Relaxed surfaces of LaYB2O6 (P-1)

Miller indices refer to the conventional cell with roughly a = 6.7 Å, b = 6.7 Å, c = 9.8 Å, alpha = 109.8°, beta = 109.8°, gamma = 60.1°. A slab's termination, or an adsorbate's site, needn't be the most stable one. Unless it was free, the lattice is the bulk crystal's, which may come from another functional.

A (100) slab (24 B, 12 La, 72 O and 12 Y atoms), relaxed in r2SCAN:
120
Lattice="9.7637 0 0 4.5629 12.664 0 0 0 27.0444" pbc="T T F"
La 3.742 9.399 7.76
O 5.192 11.013 7.844
O 3.071 5.259 7.913
O 5.313 7.901 8.26
O 7.411 10.08 8.304
O 3.192 1.547 8.42
O 7.277 0.515 8.532
B 6.424 10.962 8.53
B 4.166 5.017 8.623
O 9.436 6.898 8.583
O 4.998 3.948 8.802
Y 5.256 1.68 9.011
Y 7.498 8.025 9.015
B 11.33 12.002 9.031
B 8.9 5.742 9.157
O 12.228 10.929 9.247
O 7.546 5.706 9.314
O 10.021 11.979 9.402
O 4.435 6.045 9.646
La 11.608 6.347 9.618
B 4.812 7.495 9.594
O 6.496 11.831 9.586
La 9.529 0.167 9.656
B 2.677 1.484 9.655
O 9.765 4.816 9.675
O 3.54 8.287 9.787
O 1.382 1.82 10.022
O 5.844 7.676 10.586
O 3.613 1.13 10.685
Y 6.039 4.863 10.719
Y 8.322 11.377 10.756
O 6.13 2.466 10.878
O 8.397 8.862 10.85
O 8.414 1.597 11.328
O 10.692 7.992 11.306
La 10.192 3.403 11.517
La 12.448 9.761 11.535
B 7.291 2.428 11.735
O 2.2 5.198 11.711
B 9.558 8.807 11.706
O 4.456 11.56 11.736
O 7.776 3.844 11.865
O 10.05 10.222 11.865
O 4.486 4.374 12.314
O 6.773 10.741 12.334
Y 4.511 1.869 12.641
B 3.085 4.493 12.634
Y 6.787 8.226 12.557
B 5.372 10.849 12.644
O 6.959 5.915 12.749
O 2.554 3.091 12.806
O 4.82 9.445 12.786
O 9.252 12.253 12.812
B 7.841 4.791 13.04
O 9.066 8.312 13.047
O 6.795 1.962 13.079
B 10.121 11.117 13.071
O 9.234 5.052 13.308
O 11.526 11.361 13.345
La 8.659 0.424 13.549
La 10.904 6.748 13.495
O 10.329 2.119 13.736
O 12.6 8.474 13.699
B 1.959 2.38 14.004
O 3.005 5.209 13.966
B 4.241 8.718 13.973
O 5.296 11.523 13.997
O 7.246 4.08 14.239
O 5.111 7.583 14.232
O 2.841 1.256 14.295
O 9.543 10.39 14.259
B 6.715 2.678 14.411
Y 5.288 5.302 14.403
B 8.99 8.987 14.401
Y 7.575 11.609 14.488
O 5.314 2.798 14.73
O 7.589 9.094 14.71
O 2.024 3.327 15.18
O 4.312 9.613 15.18
O 7.6 1.974 15.333
B 2.508 4.743 15.31
O 9.906 8.275 15.308
B 4.804 11.028 15.338
La 9.371 3.768 15.527
La 11.678 10.074 15.51
O 11.149 5.574 15.716
O 13.434 11.843 15.739
O 3.669 4.705 16.166
O 5.966 10.973 16.194
Y 3.761 2.308 16.325
Y 6.04 8.458 16.288
O 6.187 6.041 16.36
O 8.518 12.159 16.458
O 8.417 5.352 17.023
O 10.822 11.549 17.258
La 7.956 0.824 17.426
O 5.364 1.126 17.399
O 9.798 2.355 17.369
B 7.123 5.687 17.39
La 10.035 7.005 17.388
O 7.867 8.005 17.458
B 9.551 12.341 17.45
O 4.342 7.856 17.642
O 2.253 1.465 17.73
O 11.898 8.906 17.798
B 0.9 1.429 17.888
Y 4.544 5.492 18.034
B 3.033 7.834 18.013
Y 6.865 11.81 18.03
O 4.801 3.223 18.242
B 5.634 2.154 18.422
O 0.364 0.273 18.461
O 2.523 6.656 18.513
B 7.939 8.873 18.515
O 6.608 5.624 18.624
O 6.951 9.756 18.74
O 9.049 11.934 18.784
O 6.728 1.912 19.131
O 9.171 8.822 19.201
La 10.62 10.436 19.284

A (100) slab (12 B, 6 La, 36 O and 6 Y atoms), relaxed in r2SCAN with the first 22 atoms held:
60
Lattice="6.7305 0 0 -3.3096 9.1857 0 0 0 26.5867" pbc="T T F"
O -2.237 8.625 11.224
O 1.082 1.857 11.795
Y 3.372 2.795 11.902
O -1.069 3.733 12.009
O -1.06 6.151 12.58
La 3.391 7.208 12.811
B -1.436 4.785 12.921
O 1.118 8.282 13.024
O 3.795 4.756 13.064
O 4.428 1.545 13.522
Y 0.075 2.4 13.765
B 4.796 0.209 13.9
O 6.303 0.168 14.046
O 2.142 3.33 14.002
O -0.811 4.467 14.256
B 2.912 4.521 14.266
O 2.202 5.763 14.537
La 0.027 6.789 14.753
O -2.147 7.815 14.969
B -2.857 9.057 15.241
O 0.866 9.111 15.251
O 3.791 4.223 15.46
O 1.246 2.852 7.958
O 3.004 1.345 8.34
Y 3.405 3.71 8.397
B 1.683 1.718 8.507
O -1.305 4.543 8.471
O 2.532 5.718 8.509
B -0.728 5.683 8.922
O -1.21 6.938 8.878
La 3.333 7.911 9.064
O 1.374 9.07 9.389
B 3.894 1.032 9.547
O 0.871 1.091 9.468
O 4.574 2.302 9.828
O 0.403 5.434 9.761
B 1.959 5.465 9.819
Y -0.074 3.194 10.105
O 2.321 4.113 10.291
O 2.947 0.837 10.738
O 2.306 6.558 10.717
B 1.471 0.778 10.93
La 0.066 7.621 11.038
O 1.199 1.086 15.46
B -1.451 4.219 15.593
Y 3.297 1.974 15.862
O 5.663 2.855 15.902
O 3.017 8.813 16.444
O -1.031 5.284 16.47
B 1.493 8.833 16.628
La 3.405 6.372 16.928
O 1.075 7.493 17.013
O 4.516 0.782 17.436
Y -0.103 1.709 17.407
O 2.026 2.596 17.569
B 1.511 3.692 18.224
O 2.111 4.91 18.274
La -0.123 6.038 18.572
O -2.035 6.924 18.628
O 0.21 3.546 18.712

A (010) slab (12 B, 6 La, 36 O and 6 Y atoms), relaxed in r2SCAN with the first 22 atoms held:
60
Lattice="6.7217 0 0 3.2879 9.1935 0 0 0 26.63" pbc="T T F"
O 2.704 5.326 11.23
O 2.762 2.893 11.728
La 5.033 1.834 11.901
O 0.583 0.776 12.074
O 3.928 7.537 12.573
Y 8.353 6.615 12.773
O 6.067 5.681 12.963
B 3.526 8.864 12.958
O 8.747 8.857 13.105
O 6.117 3.255 13.525
La 1.713 2.249 13.784
B 6.462 4.628 13.865
O 3.844 1.16 14.032
O 7.967 4.704 14.001
B 7.86 9.114 14.304
O 4.147 9.153 14.301
O 7.118 7.912 14.565
Y 4.994 7.043 14.754
O 2.87 6.173 14.943
O 5.841 4.932 15.207
B 2.128 4.971 15.203
O 2.856 3.732 15.475
O 2.87 2.04 7.826
La 5.025 0.866 8.099
O 4.659 3.512 8.267
B 3.347 3.15 8.423
O 3.697 9.08 8.373
O 7.49 7.904 8.542
B 4.199 7.946 8.945
O 3.649 6.729 9.015
Y 8.274 5.93 9.328
O 2.542 3.756 9.409
O 6.384 4.863 9.432
B 5.537 3.748 9.48
O 6.156 2.406 9.692
O 5.341 8.158 9.78
B 6.902 8.242 9.824
La 1.59 1.429 10.003
O 3.925 0.447 10.15
O 4.606 3.992 10.692
O 7.265 7.246 10.836
B 3.141 4.003 10.882
Y 5.037 6.223 11.091
O 5.461 0.207 15.505
B 0.224 0.282 15.62
La 4.971 2.663 15.882
O 0.605 1.66 15.977
O 7.978 5.217 16.4
O 3.958 8.418 16.461
B 6.473 5.175 16.569
Y 8.424 7.437 16.922
O 6.035 6.482 16.957
O 6.188 4.043 17.414
La 1.584 3.032 17.645
O 3.733 1.937 17.739
B 3.198 0.764 18.246
O 7.079 8.743 18.173
Y 4.834 7.767 18.301
O 2.976 6.868 18.486
O 1.886 0.845 18.723

A (11-1) slab (12 B, 6 La, 36 O and 6 Y atoms), relaxed in r2SCAN with the first 23 atoms held:
60
Lattice="6.7359 0 0 3.3507 9.2115 0 0 0 26.4504" pbc="T T F"
B 5.5 7.139 11.248
O 9.232 7.112 11.258
O 6.268 5.946 11.493
Y 8.345 5.023 11.658
O 3.98 4.139 11.797
O 3.965 1.702 12.35
O 4.626 7.37 12.456
La 1.688 0.636 12.649
B 3.121 7.404 12.607
B 3.606 3.079 12.691
O 2.101 3.112 12.843
O 9.498 8.78 12.949
O 2.748 6.344 13.502
Y 5.118 5.46 13.64
O 7.195 4.537 13.805
O 4.231 3.37 14.04
B 1.227 3.344 14.05
O 7.243 2.105 14.31
La 5.095 1.064 14.513
O 2.779 0.023 14.714
O 2.107 3.61 15.245
O 6.12 6.79 15.195
B 3.609 3.627 15.395
O 6.456 5.175 8.112
O 3.738 3.315 8.248
Y 1.526 4.193 8.259
O 0.847 2.036 8.399
O 3.722 0.916 8.679
B 4.257 2.169 8.71
La 4.955 9.049 8.799
O 9.551 7.99 9.042
O 2.723 5.544 9.534
O 5.418 2.31 9.554
B 6.991 2.263 9.692
Y 5.12 4.66 9.654
B 3.13 6.881 9.886
O 4.632 6.882 10.058
O 7.351 3.571 10.239
La 5.001 0.126 10.647
O 0.558 1.127 10.583
O 6.177 8.403 10.981
Y 8.449 5.906 15.43
B 6.532 8.128 15.532
O 3.974 4.962 15.76
O 7.995 8.159 15.758
O 3.974 2.553 16.329
La 1.6 1.537 16.49
O 6.192 0.52 16.774
O 3.029 7.274 17.037
O 5.917 8.381 17.037
B 8.921 8.393 16.978
Y 4.973 6.255 17.132
O 7.178 5.365 17.286
B 6.663 4.3 17.935
O 7.196 3.026 17.972
B 6.718 8.986 18.017
O 8.029 8.629 18.186
La 5.027 2.049 18.313
O 5.367 4.437 18.474
O 2.893 0.896 18.605
